Relaxed structures: Pnma PtSi(101) on Im-3m Cr(111)

2 cells of PtSi(101) on 4 of Cr(111), with [010] along [1-21]; the film is strained by +2.2% and +0.2% in the plane and −0.8% along its normal. The learned potential PET-MAD placed the film on the substrate, for up to three pairs of terminations. DFT then relaxed up to 6 Å on each side of the interface, with the rest of the substrate held and the rest of the film rigid, and the same atoms of each slab alone.

The strained slab of Pnma PtSi(101) alone (24 Pt and 24 Si atoms), relaxed in r2SCAN+rVV10:
48
Lattice="0 7.2279 0 -8.346 0 0 0 0 24" pbc="T T F"
Si -5.862 1.284 6.764
Si -5.862 4.898 6.764
Pt -4.295 3.088 6.862
Pt -4.295 6.702 6.862
Pt -8.311 1.298 6.959
Pt -8.311 4.912 6.959
Si -2.382 1.302 7.457
Si -2.382 4.916 7.457
Si -0.339 3.105 8.346
Si -0.339 6.719 8.346
Si -5.131 3.1 9.027
Si -5.131 6.714 9.027
Pt -2.688 3.113 9.248
Pt -2.688 6.727 9.248
Pt -6.717 1.29 9.278
Pt -6.717 4.904 9.278
Pt -4.343 1.308 10.839
Pt -0.206 3.099 10.76
Pt -4.343 4.922 10.839
Pt -0.206 6.713 10.76
Si -1.895 1.296 10.918
Si -1.895 4.91 10.918
Si -6.799 1.286 11.616
Si -6.799 4.9 11.616
Si -4.706 3.115 12.385
Si -4.706 6.729 12.385
Si -1.224 3.103 13.09
Si -1.224 6.717 13.09
Pt -7.123 3.098 13.203
Pt -7.123 6.712 13.203
Pt -2.901 1.3 13.255
Pt -2.901 4.914 13.255
Pt -4.729 3.105 14.738
Pt -4.729 6.719 14.738
Pt -0.477 1.296 14.777
Pt -0.477 4.91 14.777
Si -6.333 1.297 14.99
Si -6.333 4.911 14.99
Si -2.806 1.295 15.687
Si -2.806 4.909 15.687
Si -0.713 3.101 16.61
Si -0.713 6.715 16.61
Pt -7.207 1.297 17.127
Pt -3.127 3.101 17.097
Pt -7.207 4.911 17.127
Pt -3.127 6.715 17.097
Si -5.598 3.105 17.211
Si -5.598 6.719 17.211
